Relaxed surfaces of HfCo4Al (F-43m)

Miller indices refer to the conventional cell with roughly a = 6.8 Å. A slab's termination, or an adsorbate's site, needn't be the most stable one. Unless it was free, the lattice is the bulk crystal's, which may come from another functional.

A (111) slab (3 Al, 12 Co and 3 Hf atoms, net moment 16.8 μB), relaxed in r2SCAN with the first 9 atoms held:
18
Lattice="4.7748 0 0 -2.3874 4.1351 0 0 0 25.2328" pbc="T T F"
Al 2.387 1.378 6.432
Co 0 2.757 6.719
Hf 0 0 7.24
Co -1.185 2.073 8.687
Co 1.185 2.073 8.687
Co 0 4.125 8.687
Al 0 0 10.149
Co 2.387 1.378 10.639
Hf 0 2.757 11.123
Co 1.201 0.694 12.586
Co 3.573 0.694 12.586
Co 2.387 2.748 12.586
Al 0 2.757 14.006
Co 0 0 14.504
Hf 2.387 1.378 15.077
Co 0 1.405 16.405
Co -1.171 3.433 16.405
Co 1.171 3.433 16.405

A (111) slab with F added as an adsorbate (9 Al, 36 Co, 1 F and 9 Hf atoms, net moment 49.1 μB), relaxed in r2SCAN with the first 27 atoms held:
55
Lattice="0 8.2702 0 -7.1622 4.1351 0 0 0 25.2328" pbc="T T F"
Co 0 1.405 6.33
Co -5.945 3.432 6.33
Co -3.605 3.432 6.33
Co -1.17 3.432 6.33
Co -2.387 5.541 6.33
Co -5.992 7.568 6.33
Co -3.558 7.568 6.33
Co -1.217 7.568 6.33
Co -4.775 9.676 6.33
Hf -2.387 1.378 7.659
Hf -4.775 5.513 7.659
Hf 0 5.513 7.659
Co 0 0 8.229
Co -2.387 4.135 8.229
Co -4.775 8.27 8.229
Al -4.775 2.757 8.728
Al 0 2.757 8.728
Al -2.387 6.892 8.728
Co -1.196 0.691 10.149
Co -2.387 2.754 10.149
Co -5.966 4.826 10.149
Co -3.584 4.826 10.149
Co -1.191 4.826 10.149
Co -4.775 6.889 10.149
Co 0 6.889 10.149
Co -5.971 8.961 10.149
Co -3.578 8.961 10.149
Hf -0.007 2.734 11.596
Hf -2.389 6.891 11.6
Hf -4.798 11.033 11.596
Co -4.813 5.491 12.119
Co -0.02 5.522 12.103
Co -2.39 9.627 12.103
Al -2.397 4.129 12.55
Al -4.785 8.265 12.55
Al 0 0 12.656
Co -3.584 2.089 14.008
Co -1.169 2.052 14.034
Co -3.564 6.213 13.987
Co -7.145 8.257 14.008
Co -5.97 10.367 14.034
Co -4.763 4.126 14.122
Co -5.971 6.218 14.122
Co -1.195 6.226 14.07
Co -2.368 8.257 14.07
Hf -2.339 4.14 15.437
Hf -4.746 8.31 15.437
Hf -7.11 4.166 15.617
Co -0.115 2.832 16.01
Co -2.36 6.908 16.042
Co -4.767 10.89 16.01
Al -2.393 1.397 16.294
Al -4.638 5.593 16.288
Al -7.148 9.634 16.294
F -5.928 4.848 17.335
